Relaxed surfaces of TeRh2Sn (P21/m)

Miller indices refer to the conventional cell with roughly a = 6.0 Å, b = 3.9 Å, c = 12.8 Å, beta = 90.1°. A slab's termination, or an adsorbate's site, needn't be the most stable one. Unless it was free, the lattice is the bulk crystal's, which may come from another functional.

A (001) slab with S added as an adsorbate (Rh16SSn8Te8), relaxed in RPBE with the first 22 atoms held:
33
Lattice="3.9737 6.0724 0 -3.9737 6.0724 0 0 0 26.2527" pbc="T T F"
Te -0.993 1.81 5.891
Te -0.993 7.882 5.891
Rh -2.98 6.176 6.924
Rh 0.993 6.176 6.924
Rh 0.993 2.894 7.343
Rh 0.993 8.966 7.343
Sn -0.993 4.694 7.902
Sn 2.98 4.694 7.902
Te -2.98 7.197 9.284
Te 0.993 7.197 9.284
Rh -0.993 2.91 9.898
Rh -0.993 8.983 9.898
Rh -0.993 6.011 10.582
Rh 2.98 6.011 10.582
Sn 0.993 4.182 11.248
Sn 0.993 10.255 11.248
Sn -0.993 1.835 12.505
Sn -0.993 7.907 12.505
Rh -2.98 6.078 13.17
Rh 0.993 6.078 13.17
Rh 0.993 3.107 13.855
Rh 0.993 9.179 13.855
Te 2.98 4.827 14.493
Te -0.993 4.956 14.496
Sn 0.844 1.301 15.804
Sn 1.147 7.376 15.806
Rh -0.992 3.247 16.395
Rh -0.994 8.971 16.429
Rh 2.982 5.728 16.891
Rh -0.989 6.127 17.056
Te 0.882 4.35 17.937
Te 1.109 10.421 17.936
S -0.992 7.857 18.481

A (001) slab with S added as an adsorbate (Rh16SSn8Te8), relaxed in RPBE with the first 22 atoms held:
33
Lattice="3.9737 6.0724 0 -3.9737 6.0724 0 0 0 26.2527" pbc="T T F"
Te -0.993 1.81 5.891
Te -0.993 7.882 5.891
Rh -2.98 6.176 6.924
Rh 0.993 6.176 6.924
Rh 0.993 2.894 7.343
Rh 0.993 8.966 7.343
Sn -0.993 4.694 7.902
Sn 2.98 4.694 7.902
Te -2.98 7.197 9.284
Te 0.993 7.197 9.284
Rh -0.993 2.91 9.898
Rh -0.993 8.983 9.898
Rh -0.993 6.011 10.582
Rh 2.98 6.011 10.582
Sn 0.993 4.182 11.248
Sn 0.993 10.255 11.248
Sn -0.993 1.835 12.505
Sn -0.993 7.907 12.505
Rh -2.98 6.078 13.17
Rh 0.993 6.078 13.17
Rh 0.993 3.107 13.855
Rh 0.993 9.179 13.855
Te -1.002 4.879 14.528
Te 2.988 4.879 14.528
Sn 0.993 7.281 15.737
Sn -2.98 7.428 15.826
Rh -1.035 3.081 16.492
Rh -0.952 9.153 16.492
Rh -1.024 5.904 16.937
Rh 3.011 5.904 16.937
Te 0.993 4.222 17.888
S -2.98 5.633 18.285
Te 0.993 9.226 18.285
